Relaxed point defects in CdMg15O16 (P4/mmm)

Each is one defect in a periodic cell, named by the atoms that it adds and removes. Nearby atoms may have rearranged, and its site needn't be the most stable one. Unless it was free, the lattice is the bulk crystal's, which may come from another functional.

One O vacancy (Cd4Mg60O63, charge +2), loosely relaxed in r2SCAN:
127
Lattice="8.5126 0 0 0 8.5126 0 0 0 16.9869" pbc="T T T"
O 2.079 0.079 0
O 6.432 0.072 0.001
Cd 8.507 0.095 -0.002
Mg 2.309 2.129 -0.001
Cd 0 4.16 -0.002
O 4.255 6.383 -0.001
Mg 6.417 6.388 -0.001
O 8.511 6.383 -0.001
O 2.071 2.129 2.093
O 6.435 2.127 2.092
O 2.122 6.384 2.118
O 6.386 6.382 2.119
Mg 2.124 0.002 2.237
Mg 6.385 0.001 2.237
Mg 2.126 4.255 2.236
Mg 6.387 4.252 2.238
Mg 4.254 6.383 2.226
Mg 8.511 6.383 2.204
O 4.254 0.016 2.296
O 8.511 0.04 2.289
Mg 4.254 2.126 2.25
O 0 4.213 2.288
O 4.256 4.237 2.296
Mg 8.51 2.126 2.43
O 2.123 0.004 4.3
O 6.386 0.005 4.301
O 4.257 2.128 4.298
O 2.123 4.247 4.3
O 6.386 4.248 4.301
Mg 2.128 6.382 4.325
O 4.255 6.384 4.294
Mg 6.382 6.383 4.327
O 8.511 6.384 4.285
O 0.001 2.128 4.374
Mg 2.14 2.126 4.368
Mg 6.374 2.126 4.366
Mg 4.254 4.261 4.351
Mg 8.511 4.271 4.367
Mg 4.255 8.506 4.351
Mg 8.511 8.496 4.369
O 2.132 2.127 6.409
Mg 4.255 2.127 6.425
O 6.377 2.127 6.406
Mg 8.511 2.126 6.436
Mg 2.129 4.259 6.419
O 4.255 4.256 6.402
Mg 6.381 4.259 6.42
O 8.512 4.261 6.409
O 2.126 6.383 6.392
Mg 4.255 6.383 6.413
O 6.383 6.383 6.393
Mg 8.511 6.383 6.42
Mg 2.129 8.507 6.419
O 4.255 8.51 6.402
Mg 6.382 8.507 6.42
O 8.512 8.504 6.411
Mg 2.13 2.127 8.493
O 4.254 2.126 8.491
Mg 6.379 2.127 8.491
O 8.511 2.126 8.492
O 2.128 4.258 8.491
Mg 4.255 4.258 8.492
O 6.381 4.258 8.492
Mg 8.511 4.26 8.492
Mg 2.128 6.383 8.491
O 4.255 6.383 8.491
Mg 6.381 6.383 8.493
O 8.511 6.383 8.491
O 2.128 8.508 8.491
Mg 4.255 8.508 8.492
O 6.381 8.508 8.492
Mg 8.511 8.506 8.493
Mg 8.511 2.126 10.548
O 2.133 2.128 10.577
Mg 4.255 2.127 10.559
O 6.377 2.127 10.574
Mg 2.129 4.26 10.564
O 4.255 4.256 10.581
Mg 6.381 4.26 10.564
O 8.511 4.261 10.574
Mg -0.001 6.383 10.563
O 2.127 6.383 10.591
Mg 4.255 6.383 10.57
O 6.384 6.384 10.592
Mg 2.129 8.507 10.564
O 4.255 8.51 10.582
Mg 6.381 8.508 10.566
O 8.511 8.504 10.574
Mg 2.137 2.126 12.618
Mg 6.372 2.126 12.615
O 8.511 2.128 12.61
Mg 4.255 4.262 12.633
Mg 8.512 4.272 12.616
Mg 0 8.496 12.616
Mg 4.256 8.507 12.633
O 2.124 0.004 12.683
O 6.388 0.004 12.685
O 4.255 2.128 12.686
O 2.123 4.248 12.683
O 6.387 4.248 12.684
Mg 2.128 6.382 12.657
O 4.255 6.384 12.689
Mg 6.382 6.383 12.658
O 8.511 6.384 12.699
Mg 0.001 2.128 14.554
Mg 2.124 0.001 14.746
O 4.255 0.014 14.688
Mg 6.385 0.001 14.748
O 8.511 0.04 14.696
Mg 4.256 2.126 14.734
O 4.255 4.236 14.688
O 8.51 4.214 14.696
Mg 2.124 4.253 14.748
Mg 6.386 4.254 14.747
Mg 4.254 6.381 14.757
Mg 8.51 6.384 14.78
O 2.074 2.126 14.892
O 6.439 2.126 14.889
O 2.122 6.384 14.866
O 6.386 6.383 14.867
O 4.255 2.126 16.984
Mg 6.202 2.125 16.984
O 2.078 4.18 16.983
O 6.433 4.173 16.985
Cd 4.256 4.276 16.985
Mg 2.092 6.381 16.985
Cd 4.253 8.489 16.985

One Cd vacancy (Cd3Mg60O64, charge -2), loosely relaxed in r2SCAN:
127
Lattice="8.5126 0 0 0 8.5126 0 0 0 16.9869" pbc="T T T"
Mg 2.036 2.033 -0.001
Mg 6.475 2.033 0
O 0 2.083 0
O 4.254 2.127 0
Cd 0 4.254 -0.001
O 2.129 4.255 0
Cd 4.256 4.254 0
O 6.383 4.252 0
O 4.259 6.381 0
O 8.511 6.425 0
Mg 2.036 6.473 0
Mg 6.476 6.472 -0.001
O 2.084 8.51 0
Cd 4.254 8.511 -0.001
O 6.425 8.508 0
Mg 6.469 -0.001 2.098
Mg 8.511 2.04 2.098
Mg 8.511 6.465 2.097
Mg 2.043 8.51 2.097
O 2.128 2.127 2.162
Mg 4.255 2.11 2.176
O 6.382 2.128 2.163
Mg 2.114 4.255 2.176
Mg 6.399 4.255 2.176
O 2.128 6.381 2.163
Mg 4.255 6.397 2.176
O 6.383 6.383 2.163
O 0 4.253 2.324
O 4.257 4.254 2.331
O 4.258 8.51 2.324
O 0 8.509 2.364
O 0 2.131 4.332
Mg 2.118 2.116 4.273
O 4.256 2.128 4.325
Mg 6.394 2.116 4.274
Mg -0.001 4.255 4.31
O 2.128 4.254 4.325
Mg 4.255 4.255 4.323
O 6.383 4.254 4.325
O 0 6.379 4.333
Mg 2.118 6.393 4.273
O 4.257 6.382 4.325
Mg 6.394 6.392 4.273
Mg -0.001 8.511 4.327
O 2.132 8.511 4.333
Mg 4.256 8.511 4.31
O 6.38 8.51 4.333
Mg 0 2.127 6.392
O 2.129 2.128 6.411
Mg 4.256 2.125 6.391
O 6.383 2.127 6.412
O 0 4.254 6.42
Mg 2.127 4.255 6.391
O 4.256 4.254 6.418
Mg 6.385 4.254 6.391
Mg 0 6.381 6.392
O 2.13 6.381 6.412
Mg 4.256 6.383 6.391
O 6.383 6.381 6.411
O 0 8.51 6.426
Mg 2.129 8.511 6.392
O 4.256 8.51 6.42
Mg 6.383 8.51 6.392
O -0.001 2.126 8.493
Mg 2.128 2.126 8.492
O 4.256 2.126 8.493
Mg 6.383 2.126 8.493
Mg -0.001 4.254 8.493
O 2.128 4.254 8.493
Mg 4.256 4.254 8.493
O 6.384 4.253 8.493
O -0.001 6.381 8.493
Mg 2.128 6.381 8.493
O 4.256 6.381 8.493
Mg 6.383 6.381 8.493
Mg 0 8.51 8.493
O 2.129 8.51 8.493
Mg 4.256 8.51 8.493
O 6.383 8.51 8.493
O 2.129 2.128 10.574
Mg 4.255 2.125 10.595
O 6.382 2.127 10.575
Mg 8.512 2.127 10.595
O -0.001 4.254 10.565
Mg 2.126 4.255 10.595
O 4.256 4.254 10.568
Mg 6.385 4.254 10.595
Mg 0 6.381 10.594
O 2.129 6.381 10.574
Mg 4.256 6.383 10.595
O 6.383 6.381 10.574
O 0 8.51 10.56
Mg 2.129 8.511 10.595
O 4.256 8.51 10.565
Mg 6.383 8.51 10.595
Mg 2.117 2.117 12.712
O 4.255 2.127 12.661
Mg 6.393 2.116 12.713
O 8.512 2.13 12.654
Mg 0 4.254 12.676
O 2.129 4.255 12.661
Mg 4.256 4.254 12.663
O 6.383 4.254 12.661
O 0 6.378 12.653
Mg 2.118 6.393 12.712
O 4.256 6.381 12.661
Mg 6.394 6.392 12.712
Mg -0.001 8.51 12.66
O 2.132 8.511 12.654
Mg 4.256 8.511 12.677
O 6.38 8.51 12.654
O 8.511 8.51 14.623
O 0 4.254 14.662
O 4.256 4.254 14.656
O 4.255 8.51 14.663
O 2.13 2.127 14.822
Mg 4.258 2.111 14.81
O 6.385 2.126 14.824
Mg 2.113 4.255 14.809
Mg 6.399 4.253 14.81
O 2.13 6.382 14.824
Mg 4.257 6.397 14.81
O 6.384 6.38 14.822
Mg 0.002 2.041 14.889
Mg 0 6.466 14.889
Mg 2.042 8.511 14.889
Mg 6.467 8.509 14.889

One interstitial Mg atom (Cd4Mg61O64, charge +2), loosely relaxed in r2SCAN:
129
Lattice="8.5126 0 0 0 8.5126 0 0 0 16.9869" pbc="T T T"
Mg 6.376 2.105 0.005
O 6.402 4.236 0.021
Cd 4.282 4.283 -0.001
Mg 2.106 6.376 0.003
O 4.236 6.402 0.02
Mg 6.354 6.354 0.08
O 6.348 0.029 0.208
O 0.029 6.35 0.205
Mg 0.946 0.939 1.091
O 2.059 2.062 2.163
O 6.377 2.163 2.206
O 2.164 6.378 2.205
O 6.367 6.367 2.206
Mg 4.264 2.126 2.256
O 4.233 4.231 2.331
Mg 2.126 4.265 2.254
Mg 6.347 4.286 2.261
Mg 4.287 6.345 2.261
Mg 8.511 6.385 2.263
Mg 6.385 8.509 2.264
O 0.028 0.022 2.4
O 4.272 0.001 2.37
O 0 4.274 2.37
Mg 8.308 2.351 2.571
Mg 2.35 8.304 2.576
O 6.395 0.009 4.346
O 4.236 2.121 4.341
O 2.121 4.235 4.34
O 6.382 4.249 4.341
O 0.01 6.394 4.347
O 4.249 6.382 4.341
Mg 2.131 2.131 4.42
Mg 6.321 2.132 4.426
O 8.5 2.145 4.443
Mg 4.251 4.251 4.382
Mg 8.509 4.316 4.438
Mg 2.132 6.318 4.429
Mg 6.381 6.381 4.362
O 2.144 8.5 4.445
Mg 4.317 8.51 4.438
Mg 8.506 8.506 4.433
O 2.132 2.132 6.45
O 6.369 2.131 6.44
O 4.254 4.254 6.426
Mg 6.377 4.262 6.445
O 8.511 4.27 6.446
O 2.131 6.368 6.441
Mg 4.262 6.377 6.446
O 6.385 6.385 6.415
O 4.271 8.512 6.446
Mg 4.247 2.132 6.462
Mg 8.508 2.136 6.472
Mg 2.132 4.246 6.463
Mg 8.51 6.391 6.457
Mg 2.136 8.508 6.472
Mg 6.392 8.51 6.457
O 8.51 8.511 6.452
Mg 0.001 0.001 8.506
O 2.134 0 8.498
O 6.386 0.001 8.497
O 0 2.133 8.499
Mg 2.133 2.133 8.515
O 4.256 2.132 8.505
Mg 6.38 2.134 8.505
O 2.132 4.256 8.506
Mg 4.259 4.258 8.506
O 6.382 4.261 8.494
Mg 8.512 4.262 8.502
O 0 6.385 8.497
Mg 2.134 6.38 8.505
O 4.26 6.381 8.494
Mg 6.383 6.383 8.498
Mg 4.262 8.512 8.502
O 0.003 0.003 10.542
Mg 2.14 0.004 10.541
Mg 6.377 0.002 10.538
Mg 0.003 2.14 10.542
Mg 0.002 6.377 10.537
O 4.258 0 10.551
O 2.135 2.135 10.574
Mg 4.261 2.136 10.558
O 6.386 2.137 10.563
O 0 4.258 10.551
Mg 2.136 4.261 10.558
O 4.263 4.263 10.573
Mg 6.383 4.261 10.551
O 2.137 6.386 10.563
Mg 4.261 6.383 10.551
O 6.381 6.381 10.562
Mg 0.007 0.007 12.522
Mg 4.245 0.002 12.575
Mg 2.141 2.14 12.613
O 4.275 2.136 12.641
Mg 6.391 2.144 12.597
O 8.511 2.148 12.614
Mg 0.001 4.246 12.575
O 2.136 4.275 12.64
Mg 4.268 4.268 12.615
Mg 2.144 6.391 12.598
Mg 6.378 6.378 12.597
O 8.51 6.37 12.597
O 2.148 8.511 12.614
O 6.369 8.51 12.597
O 6.39 4.267 12.665
O 4.267 6.39 12.665
O 0.028 0.029 14.453
O 4.251 0.003 14.639
Mg 6.291 0.015 14.572
O 0.002 4.251 14.639
Mg 0.015 6.292 14.573
Mg 4.306 2.141 14.675
Mg 8.51 2.148 14.654
O 2.161 2.163 14.726
Mg 2.141 4.305 14.674
O 4.272 4.272 14.663
Mg 6.39 4.259 14.746
Mg 4.258 6.39 14.746
Mg 2.148 8.51 14.655
O 6.393 2.098 14.813
O 2.098 6.392 14.813
O 6.435 6.436 14.874
Cd 8.254 8.258 16.444
Mg 2.307 2.308 16.665
O 2.005 0.026 16.837
O 0.025 2.006 16.848
Cd 4.201 0.006 16.985
O 4.267 2.136 16.958
Cd 0.006 4.203 16.983
O 2.136 4.267 16.961

One interstitial Mg atom (Cd4Mg61O64, charge +1, atomic moments summing to 0.6 μB), loosely relaxed in r2SCAN:
129
Lattice="8.5126 0 0 0 8.5126 0 0 0 16.9869" pbc="T T T"
Cd 4.185 0.013 0.01
Mg 6.385 2.096 0
Cd 0.013 4.187 0.008
O 6.405 4.238 0.024
Mg 2.096 6.385 -0.001
O 4.238 6.405 0.023
Mg 6.359 6.359 0.09
O 6.319 0.03 0.236
O 0.03 6.321 0.235
Mg 0.902 0.898 1.064
O 2.041 2.04 2.171
O 6.381 2.169 2.242
Mg 2.127 4.267 2.25
O 2.169 6.381 2.242
O 6.365 6.365 2.235
Mg 6.391 0.001 2.273
Mg 4.266 2.126 2.25
Mg 6.353 4.285 2.264
Mg 0.001 6.391 2.273
Mg 4.285 6.353 2.264
O 0.026 0.025 2.444
O 4.282 0.002 2.417
O 4.232 4.231 2.361
O 0.003 4.282 2.416
Mg 8.33 2.348 2.574
Mg 2.349 8.329 2.577
O 6.396 0.01 4.377
Mg 2.132 2.132 4.416
O 4.235 2.124 4.363
Mg 6.324 2.135 4.423
O 2.124 4.235 4.363
Mg 4.252 4.252 4.389
O 6.38 4.253 4.367
Mg 8.51 4.319 4.445
Mg 2.135 6.322 4.424
O 0.011 6.396 4.377
O 4.253 6.38 4.367
Mg 6.383 6.382 4.366
Mg 4.319 8.509 4.446
Mg 8.507 8.507 4.44
O 8.503 2.149 4.46
O 2.149 8.502 4.461
O 6.37 2.132 6.45
O 4.255 4.254 6.441
Mg 6.378 4.263 6.447
Mg 4.263 6.378 6.447
O 6.386 6.385 6.431
O 0 0 6.459
O 4.271 0 6.459
O 2.133 2.133 6.456
Mg 4.249 2.134 6.462
Mg 8.509 2.137 6.472
Mg 2.134 4.248 6.462
O 0.001 4.27 6.458
O 2.132 6.37 6.45
Mg 8.511 6.391 6.459
Mg 2.138 8.509 6.472
Mg 6.391 8.511 6.459
Mg 0.001 0.001 8.499
O 2.134 0.001 8.497
Mg 4.262 0 8.502
O 6.385 0.001 8.497
O 0.001 2.134 8.497
Mg 2.134 2.134 8.513
O 4.258 2.133 8.507
Mg 6.38 2.135 8.506
Mg 0 4.262 8.502
O 2.133 4.257 8.507
Mg 4.259 4.259 8.508
O 6.382 4.26 8.497
O 0.001 6.385 8.497
Mg 2.135 6.38 8.506
O 4.26 6.382 8.498
Mg 6.383 6.383 8.5
O 0.003 0.003 10.518
Mg 2.142 0.003 10.539
O 4.258 0.001 10.539
Mg 6.374 0.002 10.536
Mg 0.003 2.142 10.539
O 0.001 4.258 10.539
Mg 0.002 6.374 10.536
O 2.135 2.135 10.561
Mg 4.262 2.136 10.561
O 6.386 2.137 10.554
Mg 2.136 4.261 10.561
O 4.263 4.262 10.562
Mg 6.383 4.261 10.556
O 2.137 6.386 10.554
Mg 4.261 6.383 10.556
O 6.382 6.382 10.553
Mg 0.007 0.008 12.492
O 2.151 0 12.592
Mg 4.244 0.001 12.571
Mg 2.14 2.14 12.612
O 4.273 2.136 12.624
Mg 6.391 2.146 12.601
O 0 2.151 12.592
Mg 0.001 4.245 12.571
O 2.135 4.273 12.624
Mg 4.267 4.267 12.612
O 6.389 4.266 12.644
Mg 2.146 6.391 12.601
O 4.266 6.389 12.644
Mg 6.376 6.376 12.601
O 8.511 6.367 12.576
O 6.367 8.511 12.575
O 0.032 0.032 14.392
O 4.253 0.002 14.609
Mg 6.292 0.016 14.563
O 0.002 4.253 14.609
O 4.272 4.273 14.635
Mg 0.015 6.293 14.564
Mg 4.301 2.141 14.678
Mg 8.51 2.142 14.657
O 2.166 2.167 14.709
Mg 2.141 4.301 14.677
Mg 6.39 4.257 14.748
Mg 4.257 6.391 14.749
Mg 2.142 8.51 14.657
O 6.385 2.104 14.778
O 2.104 6.385 14.778
O 6.422 6.423 14.832
Cd 8.229 8.232 16.4
Mg 2.299 2.3 16.669
O 2.011 0.024 16.813
O 0.024 2.012 16.819
O 4.273 2.146 16.956
O 2.146 4.274 16.958
Cd 4.286 4.286 16.984

One interstitial Cd atom (Cd5Mg60O64, charge +2), loosely relaxed in r2SCAN:
129
Lattice="8.5126 0 0 0 8.5126 0 0 0 16.9869" pbc="T T T"
O 0 2.117 0.02
Mg 6.361 6.361 0.003
O 2.117 8.512 0.02
O 6.341 4.23 0.055
O 4.231 6.34 0.056
O 8.503 6.364 0.054
O 6.364 8.504 0.055
Mg 4.473 1.827 1.847
Mg 1.828 4.472 1.852
O 2.16 2.158 2.034
O 6.379 2.092 2.124
O 2.092 6.379 2.124
Mg 8.448 2.111 2.176
Mg 6.381 4.247 2.201
Mg 4.247 6.381 2.201
O 6.375 6.374 2.179
Mg 8.454 6.41 2.208
Mg 2.111 8.449 2.176
Mg 6.41 8.454 2.208
O 0.005 0.005 2.348
O 8.46 4.244 2.31
O 4.245 8.461 2.309
O 4.276 4.276 2.375
Mg 3.146 3.141 3.281
Mg 6.319 2.109 4.343
O 8.287 2.141 4.304
Mg 2.109 6.319 4.342
Mg 6.402 6.402 4.343
O 8.488 6.352 4.332
O 2.14 8.288 4.304
O 6.352 8.488 4.332
O 4.281 2.111 4.355
O 2.113 4.28 4.35
O 6.399 4.27 4.354
Mg 8.457 4.255 4.36
O 4.269 6.4 4.354
Mg 8.406 8.407 4.359
Mg 4.255 8.458 4.36
Cd 1.821 1.821 4.625
Mg 4.489 4.49 4.558
O 0.015 0.014 6.412
O 8.51 4.223 6.442
O 6.379 6.378 6.43
O 4.223 8.508 6.443
Mg 4.253 2.117 6.513
O 6.344 2.118 6.453
Mg 6.412 4.248 6.499
Mg 2.118 4.252 6.513
O 4.26 4.259 6.479
O 2.119 6.343 6.452
Mg 4.249 6.411 6.499
Mg 8.504 6.358 6.456
Mg 6.359 8.503 6.457
Mg 8.398 2.129 6.55
Mg 2.13 8.397 6.551
O 2.138 2.138 6.654
O 6.379 4.248 8.53
O 4.247 6.379 8.529
Mg 6.377 6.377 8.54
O 8.5 6.375 8.514
O 6.375 8.5 8.514
Mg 8.497 8.497 8.549
Mg 2.114 2.114 8.619
O 4.255 2.114 8.558
Mg 6.355 2.114 8.571
O 8.477 2.114 8.556
Mg 4.247 4.247 8.557
Mg 8.505 4.249 8.561
O 2.114 4.255 8.558
Mg 2.114 6.354 8.571
O 2.114 8.477 8.556
Mg 4.249 8.505 8.561
O 2.115 2.114 10.628
Mg 4.251 2.117 10.625
O 6.37 2.115 10.618
Mg 8.491 2.115 10.62
O 4.247 4.246 10.6
Mg 6.373 4.248 10.607
O 8.499 4.248 10.602
Mg 2.117 4.25 10.625
O 2.115 6.37 10.618
Mg 4.248 6.373 10.607
O 6.375 6.375 10.598
Mg 8.499 6.375 10.607
Mg 2.115 8.49 10.62
O 4.248 8.499 10.602
Mg 6.375 8.498 10.607
O 8.497 8.497 10.597
Mg 4.245 4.245 12.642
Mg 8.498 4.248 12.639
Mg 4.248 8.497 12.638
Mg 8.498 8.498 12.641
Mg 2.116 2.116 12.679
O 4.247 2.117 12.689
Mg 6.374 2.115 12.675
O 8.499 2.114 12.68
O 2.117 4.247 12.689
O 6.369 4.249 12.677
Mg 2.115 6.374 12.675
O 4.249 6.369 12.677
Mg 6.374 6.374 12.663
O 8.497 6.376 12.681
O 2.114 8.499 12.68
O 6.376 8.496 12.681
O 8.491 4.249 14.64
O 4.249 8.491 14.639
Mg 4.25 2.115 14.74
Mg 8.504 2.109 14.724
O 4.246 4.246 14.664
Mg 6.355 4.25 14.727
Mg 2.115 4.25 14.739
Mg 4.25 6.355 14.726
Mg 8.493 6.38 14.735
Mg 2.109 8.503 14.724
Mg 6.38 8.493 14.735
O 8.498 8.497 14.667
O 2.11 2.11 14.829
O 6.389 2.116 14.832
O 2.116 6.388 14.832
O 6.37 6.371 14.86
Mg 2.095 2.095 16.904
O 4.268 2.082 16.903
Mg 6.426 2.11 16.903
Cd 8.441 4.244 16.859
O 2.082 4.267 16.906
Mg 2.11 6.425 16.904
Cd 4.244 8.439 16.857
Cd 4.221 4.22 16.953
Cd 8.492 8.492 16.951

One interstitial Cd atom (Cd5Mg60O64, charge +1, atomic moments summing to 0.7 μB), loosely relaxed in r2SCAN:
129
Lattice="8.5126 0 0 0 8.5126 0 0 0 16.9869" pbc="T T T"
O 6.344 4.243 0.027
O 4.244 6.344 0.027
O 8.497 6.371 0.02
O 6.371 8.497 0.02
Mg 4.45 1.914 1.841
O 2.228 2.227 1.831
Mg 1.915 4.45 1.841
O 6.394 2.103 2.078
O 2.103 6.394 2.078
Mg 8.494 2.121 2.214
Mg 6.385 4.241 2.213
Mg 4.241 6.385 2.213
O 6.37 6.37 2.16
Mg 8.473 6.395 2.209
Mg 2.121 8.494 2.214
Mg 6.395 8.473 2.209
O 0.003 0.003 2.343
O 8.496 4.249 2.299
O 4.249 8.495 2.299
O 4.215 4.214 2.382
Mg 3.029 3.028 3.356
O 8.189 2.152 4.342
O 6.394 4.292 4.348
O 8.471 6.344 4.334
O 4.293 6.393 4.348
Mg 6.389 6.389 4.344
O 2.152 8.189 4.342
O 6.344 8.471 4.334
Mg 6.302 2.113 4.355
O 4.371 2.152 4.365
Mg 8.484 4.237 4.36
O 2.152 4.37 4.365
Mg 2.113 6.302 4.355
Mg 8.39 8.39 4.357
Mg 4.237 8.483 4.36
Mg 4.451 4.451 4.521
Cd 1.726 1.726 4.685
O 0.002 0.002 6.429
O 6.378 6.377 6.446
Mg 4.233 2.117 6.493
O 6.333 2.115 6.491
Mg 2.117 4.233 6.493
Mg 6.397 4.247 6.489
O 8.499 4.225 6.46
O 4.263 4.263 6.484
O 2.115 6.333 6.491
Mg 8.502 6.348 6.457
Mg 4.247 6.397 6.489
O 4.225 8.498 6.46
Mg 6.348 8.501 6.457
Mg 8.378 2.134 6.558
Mg 2.135 8.378 6.558
O 2.129 2.128 6.707
O 6.379 4.25 8.539
O 4.25 6.378 8.539
Mg 6.375 6.375 8.54
O 8.496 6.373 8.527
O 6.373 8.496 8.527
Mg 2.113 2.112 8.634
O 4.255 2.115 8.571
Mg 6.347 2.115 8.573
O 8.467 2.112 8.574
Mg 4.246 4.246 8.553
Mg 8.505 4.248 8.56
O 2.115 4.254 8.571
Mg 2.115 6.346 8.573
O 2.112 8.467 8.574
Mg 4.248 8.505 8.56
Mg 8.495 8.495 8.551
O 2.114 2.114 10.637
Mg 4.252 2.118 10.628
O 6.369 2.116 10.624
Mg 8.487 2.115 10.625
O 4.248 4.248 10.605
O 8.5 4.249 10.608
Mg 2.118 4.252 10.628
Mg 6.374 4.25 10.61
O 2.116 6.369 10.625
Mg 4.251 6.374 10.609
O 6.376 6.375 10.605
Mg 8.498 6.375 10.61
Mg 2.115 8.487 10.625
O 4.249 8.499 10.608
Mg 6.375 8.497 10.61
O 8.497 8.497 10.604
Mg 4.249 4.249 12.647
Mg 8.497 4.25 12.647
Mg 4.25 8.496 12.647
Mg 8.498 8.498 12.65
Mg 2.117 2.117 12.683
O 4.249 2.118 12.684
Mg 6.377 2.117 12.682
O 8.5 2.115 12.677
O 2.118 4.249 12.684
O 6.371 4.25 12.676
Mg 2.117 6.377 12.682
O 4.25 6.371 12.676
Mg 6.374 6.374 12.674
O 8.497 6.376 12.68
O 2.115 8.5 12.677
O 6.376 8.497 12.68
O 8.491 4.253 14.644
O 4.253 8.491 14.644
Mg 4.261 2.117 14.737
Mg 8.501 2.111 14.729
Mg 2.117 4.261 14.737
O 4.251 4.251 14.659
Mg 6.36 4.253 14.74
Mg 4.253 6.36 14.74
Mg 8.494 6.382 14.748
Mg 2.112 8.501 14.729
Mg 6.382 8.493 14.748
O 8.497 8.497 14.666
O 2.116 2.116 14.796
O 6.394 2.118 14.81
O 2.118 6.393 14.81
O 6.372 6.372 14.844
Mg 2.102 2.102 16.84
O 4.314 2.092 16.849
O 2.092 4.314 16.849
Mg 6.434 2.111 16.895
O 8.511 2.119 16.943
Cd 8.454 4.244 16.892
Mg 2.112 6.433 16.895
O 2.12 8.511 16.943
Cd 4.244 8.453 16.892
Cd 4.222 4.222 16.967
Mg 6.366 6.366 16.983
Cd 8.5 8.5 16.979

O in place of one Mg atom (Cd4Mg59O65, charge -2), loosely relaxed in r2SCAN:
128
Lattice="8.5126 0 0 0 8.5126 0 0 0 16.9869" pbc="T T T"
Cd 4.204 0.049 0.019
Cd 4.205 4.206 0.018
O 6.386 4.301 0.002
O 2.133 4.482 0.045
Mg 2.118 6.383 0.037
O 4.311 6.384 0.005
Mg 6.394 6.384 0.021
O 8.467 6.383 0.002
O 6.385 8.467 0.001
Mg 6.349 2.128 0.101
O 2.132 8.282 0.054
O 8.223 2.126 0.217
Mg 2.116 0.046 2.164
Mg 6.385 0.005 2.201
Mg 0.037 2.127 2.204
Mg 4.187 2.128 2.179
O 6.322 2.128 2.25
Mg 2.116 4.208 2.163
Mg 6.385 4.25 2.201
Mg 0.006 6.383 2.188
O 2.125 6.381 2.232
Mg 4.242 6.384 2.196
O 6.378 6.384 2.199
O 2.124 2.127 2.346
O 4.253 4.26 2.346
O 4.253 8.508 2.347
O 8.501 4.268 2.353
O 8.5 8.499 2.354
Mg 4.245 0.004 4.338
Mg 2.126 2.128 4.334
Mg 6.368 2.128 4.301
Mg 0.001 4.257 4.341
Mg 4.245 4.252 4.338
Mg 2.123 6.383 4.294
O 4.258 6.384 4.349
Mg 6.381 6.384 4.299
Mg 0.001 8.511 4.341
O 4.255 2.128 4.375
O 8.492 2.128 4.364
O 2.123 4.267 4.369
O 6.378 4.263 4.35
O 8.502 6.384 4.354
O 2.123 8.5 4.369
O 6.378 8.505 4.351
O 2.123 2.128 6.433
Mg 4.257 2.128 6.407
O 6.381 2.128 6.429
Mg 8.503 2.128 6.403
Mg 2.124 4.263 6.406
O 4.254 4.259 6.435
Mg 6.38 4.259 6.4
O 8.506 4.258 6.436
O 2.124 6.384 6.43
Mg 4.253 6.384 6.4
O 6.38 6.384 6.426
Mg 8.508 6.384 6.403
Mg 2.124 8.506 6.405
O 4.254 8.51 6.435
Mg 6.38 8.51 6.4
O 8.506 8.511 6.435
Mg 2.124 2.128 8.484
O 4.256 2.128 8.493
Mg 6.384 2.128 8.487
O 8.507 2.128 8.491
O 2.124 4.259 8.494
Mg 4.255 4.262 8.49
O 6.381 4.258 8.496
Mg 8.506 4.259 8.491
Mg 2.125 6.385 8.489
O 4.253 6.385 8.496
Mg 6.379 6.385 8.492
O 8.507 6.385 8.498
O 2.124 8.51 8.493
Mg 4.255 8.508 8.49
O 6.381 8.512 8.496
Mg 8.506 8.51 8.491
O 2.124 2.129 10.534
O 8.51 0.002 10.557
Mg 4.272 2.129 10.564
O 6.393 2.128 10.556
Mg 8.5 2.128 10.568
Mg 2.129 4.277 10.572
O 4.256 4.26 10.553
Mg 6.381 4.263 10.584
O 8.509 4.255 10.557
O 2.125 6.386 10.559
Mg 4.254 6.385 10.589
O 6.383 6.385 10.568
Mg 8.51 6.385 10.586
Mg 2.129 8.493 10.572
O 4.256 8.511 10.553
Mg 6.381 8.506 10.584
Mg 2.132 2.129 12.545
O 6.387 -0.001 12.642
O 0.007 2.128 12.644
O 4.294 2.129 12.596
Mg 0.011 4.268 12.65
O 2.125 4.267 12.619
O 6.388 4.258 12.642
O 4.258 6.386 12.647
O 8.51 6.385 12.643
O 2.124 8.506 12.621
Mg 4.245 0.009 12.66
Mg 6.377 2.129 12.658
Mg 4.245 4.249 12.66
Mg 2.13 6.386 12.708
Mg 6.381 6.385 12.689
Mg 0.011 8.502 12.65
O 2.488 2.141 14.44
O 8.495 4.263 14.638
O 8.491 8.502 14.638
O 4.287 4.278 14.659
O 4.284 8.495 14.66
O 6.392 2.129 14.768
Mg 8.372 2.128 14.775
Mg 6.383 4.292 14.811
Mg 0.01 6.384 14.815
O 2.125 6.385 14.791
Mg 4.248 6.385 14.818
O 6.391 6.385 14.792
Mg 6.383 8.478 14.812
Mg 2.127 0.061 14.892
Mg 4.389 2.129 14.851
Mg 2.131 4.202 14.887
O 1.582 2.112 15.645
Cd 0.064 0.08 16.976
O 4.443 2.128 16.962
Cd 0.066 4.172 16.975
